Relaxed structures: Li2HgBr4

In Li2HgBr4, a fraction x of the Li atoms was replaced by Ag. Every composition used one cell of 7 atoms with 2 of these sites, and the atoms and the lattice relaxed.

Li2HgBr4 (I-4), relaxed in LDA (GPAW):
{"group": "I-4", "cell": {"a": 5.676, "c": 11.402}, "sites": [["Br", "8g", 0.226, 0.2486, 0.3866], ["Hg", "2d", 0, 0.5, 0.75], ["Li", "2a", 0, 0, 0], ["Li", "2c", 0, 0.5, 0.25]]}

Li2HgBr4 (I-4), relaxed in SCAN+rVV10 (VASP):
{"group": "I-4", "cell": {"a": 5.793, "c": 11.593}, "sites": [["Br", "8g", 0.2312, 0.2531, 0.3842], ["Hg", "2d", 0, 0.5, 0.75], ["Li", "2a", 0, 0, 0], ["Li", "2c", 0, 0.5, 0.25]]}

Li2HgBr4 (I-4), relaxed in PBEsol0 (our DFT code):
{"group": "I-4", "cell": {"a": 5.802, "c": 11.745}, "sites": [["Br", "8g", 0.2386, 0.2552, 0.3807], ["Hg", "2d", 0, 0.5, 0.75], ["Li", "2a", 0, 0, 0], ["Li", "2c", 0, 0.5, 0.25]]}

LiAgHgBr4 (I-4), relaxed in PBEsol (our DFT code):
{"group": "I-4", "cell": {"a": 6.004, "c": 11.41}, "sites": [["Ag", "2c", 0, 0.5, 0.25], ["Br", "8g", 0.2427, 0.7552, 0.6118], ["Hg", "2d", 0, 0.5, 0.75], ["Li", "2a", 0, 0, 0]]}

LiAgHgBr4 (I-4), relaxed in r2SCAN (our DFT code):
{"group": "I-4", "cell": {"a": 6.081, "c": 11.61}, "sites": [["Ag", "2c", 0, 0.5, 0.25], ["Br", "8g", 0.2443, 0.7493, 0.6124], ["Hg", "2d", 0, 0.5, 0.75], ["Li", "2a", 0, 0, 0]]}

LiAgHgBr4 (I-4), relaxed in LDA (GPAW):
{"group": "I-4", "cell": {"a": 5.888, "c": 10.986}, "sites": [["Ag", "2c", 0, 0.5, 0.25], ["Br", "8g", 0.2359, 0.2368, 0.3935], ["Hg", "2d", 0, 0.5, 0.75], ["Li", "2a", 0, 0, 0]]}

LiAgHgBr4 (I-4), relaxed in r2SCAN+SOC (our DFT code):
{"group": "I-4", "cell": {"a": 6.073, "c": 11.605}, "sites": [["Ag", "2c", 0, 0.5, 0.25], ["Br", "8g", 0.2434, 0.7492, 0.6126], ["Hg", "2d", 0, 0.5, 0.75], ["Li", "2a", 0, 0, 0]]}

LiAgHgBr4 (I-4), relaxed in SCAN+rVV10 (VASP):
{"group": "I-4", "cell": {"a": 5.99, "c": 11.372}, "sites": [["Ag", "2c", 0, 0.5, 0.25], ["Br", "8g", 0.2394, 0.7564, 0.6087], ["Hg", "2d", 0, 0.5, 0.75], ["Li", "2a", 0, 0, 0]]}

LiAgHgBr4 (I-4), relaxed in PBEsol0 (our DFT code):
{"group": "I-4", "cell": {"a": 6.009, "c": 11.486}, "sites": [["Ag", "2c", 0, 0.5, 0.25], ["Br", "8g", 0.2438, 0.7491, 0.6133], ["Hg", "2d", 0, 0.5, 0.75], ["Li", "2a", 0, 0, 0]]}

Ag2HgBr4 (I-4), relaxed in PBEsol (our DFT code):
{"group": "I-4", "cell": {"a": 5.973, "c": 11.912}, "sites": [["Ag", "2b", 0, 0, 0.5], ["Ag", "2d", 0, 0.5, 0.75], ["Br", "8g", 0.231, 0.7673, 0.1164], ["Hg", "2c", 0, 0.5, 0.25]]}

Ag2HgBr4 (I-4), relaxed in r2SCAN (our DFT code):
{"group": "I-4", "cell": {"a": 6.078, "c": 12.035}, "sites": [["Ag", "2a", 0, 0, 0], ["Ag", "2c", 0, 0.5, 0.25], ["Br", "8g", 0.2286, 0.7652, 0.6173], ["Hg", "2d", 0, 0.5, 0.75]]}

Ag2HgBr4 (I-4), relaxed in LDA (GPAW):
{"group": "I-4", "cell": {"a": 5.843, "c": 11.482}, "sites": [["Ag", "2a", 0, 0, 0], ["Ag", "2c", 0, 0.5, 0.25], ["Br", "8g", 0.2225, 0.2237, 0.3887], ["Hg", "2d", 0, 0.5, 0.75]]}

Ag2HgBr4 (I-4), relaxed in r2SCAN+SOC (our DFT code):
{"group": "I-4", "cell": {"a": 6.07, "c": 12.023}, "sites": [["Ag", "2a", 0, 0, 0], ["Ag", "2c", 0, 0.5, 0.25], ["Br", "8g", 0.2278, 0.7649, 0.6174], ["Hg", "2d", 0, 0.5, 0.75]]}

Ag2HgBr4 (I-4), relaxed in SCAN+rVV10 (VASP):
{"group": "I-4", "cell": {"a": 6.015, "c": 11.609}, "sites": [["Ag", "2a", 0, 0, 0], ["Ag", "2c", 0, 0.5, 0.25], ["Br", "8g", 0.223, 0.7728, 0.6131], ["Hg", "2d", 0, 0.5, 0.75]]}

Ag2HgBr4 (I-4), relaxed in PBEsol0 (our DFT code):
{"group": "I-4", "cell": {"a": 5.991, "c": 11.999}, "sites": [["Ag", "2a", 0, 0, 0], ["Ag", "2c", 0, 0.5, 0.25], ["Br", "8g", 0.2297, 0.7631, 0.6185], ["Hg", "2d", 0, 0.5, 0.75]]}
